Relaxed surfaces of MgGa (I41/a)

Miller indices refer to the conventional cell with roughly a = 10.5 Å, c = 5.5 Å. A slab's termination, or an adsorbate's site, needn't be the most stable one. Unless it was free, the lattice is the bulk crystal's, which may come from another functional.

A (100) slab (16 Ga and 16 Mg atoms), relaxed in RPBE:
32
Lattice="5.6279 0 0 0 10.7674 0 0 0 23.5083" pbc="T T F"
Ga 3.311 0.179 7.451
Mg 0.476 0.674 7.532
Ga 2.317 5.563 7.451
Mg 5.152 6.057 7.532
Mg 3.662 3.038 7.658
Mg 1.966 8.422 7.658
Ga 0.779 3.518 8.356
Ga 4.849 8.902 8.356
Ga 2.185 1.428 9.733
Ga 3.443 6.812 9.733
Mg 4.894 1.896 10.397
Mg 0.734 7.28 10.397
Ga 4.982 4.787 10.529
Ga 0.645 10.17 10.529
Mg 2.204 4.118 10.865
Mg 3.424 9.501 10.865
Mg 2.204 1.266 12.643
Mg 3.424 6.65 12.643
Ga 4.982 0.597 12.979
Ga 0.645 5.981 12.979
Mg 4.894 3.488 13.111
Mg 0.734 8.872 13.111
Ga 2.185 3.956 13.776
Ga 3.443 9.339 13.776
Ga 0.779 1.866 15.152
Ga 4.849 7.249 15.152
Mg 3.662 2.346 15.85
Mg 1.966 7.729 15.85
Mg 0.476 4.71 15.977
Mg 5.152 10.094 15.977
Ga 3.311 5.205 16.057
Ga 2.317 10.588 16.057

A (100) slab with H added as an adsorbate (16 Ga, 1 H and 16 Mg atoms), relaxed in RPBE with the first 20 atoms held:
33
Lattice="5.6279 0 0 0 10.7674 0 0 0 23.5083" pbc="T T F"
Ga 3.311 0.179 6.201
Ga 2.317 5.563 6.201
Mg 0.476 0.674 6.282
Mg 5.152 6.057 6.282
Mg 3.662 3.038 6.408
Mg 1.966 8.422 6.408
Ga 0.779 3.518 7.106
Ga 4.849 8.902 7.106
Ga 2.185 1.428 8.483
Ga 3.443 6.812 8.483
Mg 4.894 1.896 9.147
Mg 0.734 7.28 9.147
Ga 4.982 4.787 9.279
Ga 0.645 10.17 9.279
Mg 2.204 4.118 9.615
Mg 3.424 9.501 9.615
Mg 2.204 1.266 11.393
Mg 3.424 6.65 11.393
Ga 4.982 0.597 11.729
Ga 0.645 5.981 11.729
Mg 0.711 8.852 11.821
Mg 4.935 3.471 11.869
Ga 3.406 9.358 12.543
Ga 2.241 3.952 12.566
Ga 0.843 1.926 13.941
Ga 4.885 7.3 13.895
Mg 2.002 7.756 14.559
Mg 5.311 10.155 14.62
Ga 2.583 0.001 14.736
Mg 3.794 2.512 14.75
Mg 0.542 4.78 14.748
Ga 3.366 5.288 14.851
H 1.554 9.615 15.595

A (100) slab with H added as an adsorbate (16 Ga, 1 H and 16 Mg atoms), relaxed in RPBE with the first 20 atoms held:
33
Lattice="5.6279 0 0 0 10.7674 0 0 0 23.5083" pbc="T T F"
Ga 3.311 0.179 6.201
Ga 2.317 5.563 6.201
Mg 0.476 0.674 6.282
Mg 5.152 6.057 6.282
Mg 3.662 3.038 6.408
Mg 1.966 8.422 6.408
Ga 0.779 3.518 7.106
Ga 4.849 8.902 7.106
Ga 2.185 1.428 8.483
Ga 3.443 6.812 8.483
Mg 4.894 1.896 9.147
Mg 0.734 7.28 9.147
Ga 4.982 4.787 9.279
Ga 0.645 10.17 9.279
Mg 2.204 4.118 9.615
Mg 3.424 9.501 9.615
Mg 2.204 1.266 11.393
Mg 3.424 6.65 11.393
Ga 4.982 0.597 11.729
Ga 0.645 5.981 11.729
Mg 0.693 8.842 11.833
Mg 4.901 3.49 11.858
Ga 2.189 3.947 12.533
Ga 3.405 9.341 12.537
Ga 0.778 1.836 13.889
Ga 4.836 7.175 13.923
Mg 3.657 2.264 14.543
Mg 1.96 7.592 14.528
Ga 2.171 10.46 14.685
Mg 0.484 4.624 14.773
Mg 5.085 10.004 14.751
Ga 3.324 5.101 14.858
H 3.601 0.341 15.639

A (100) slab with H added as an adsorbate (16 Ga, 1 H and 16 Mg atoms), relaxed in RPBE with the first 20 atoms held:
33
Lattice="5.6279 0 0 0 10.7674 0 0 0 23.5083" pbc="T T F"
Ga 3.311 0.179 6.201
Ga 2.317 5.563 6.201
Mg 0.476 0.674 6.282
Mg 5.152 6.057 6.282
Mg 3.662 3.038 6.408
Mg 1.966 8.422 6.408
Ga 0.779 3.518 7.106
Ga 4.849 8.902 7.106
Ga 2.185 1.428 8.483
Ga 3.443 6.812 8.483
Mg 4.894 1.896 9.147
Mg 0.734 7.28 9.147
Ga 4.982 4.787 9.279
Ga 0.645 10.17 9.279
Mg 2.204 4.118 9.615
Mg 3.424 9.501 9.615
Mg 2.204 1.266 11.393
Mg 3.424 6.65 11.393
Ga 4.982 0.597 11.729
Ga 0.645 5.981 11.729
Mg 4.925 3.473 11.874
Mg 0.776 8.889 11.899
Ga 2.175 3.914 12.498
Ga 3.46 9.357 12.547
Ga 4.854 7.316 13.823
Ga 0.834 1.782 13.995
Ga 3.708 5.04 14.312
Mg 3.702 2.173 14.521
Mg 1.971 7.573 14.778
Mg 5.175 10.013 14.812
Ga 2.338 10.428 14.842
Mg 0.757 4.675 14.893
H 1.465 6.102 15.918
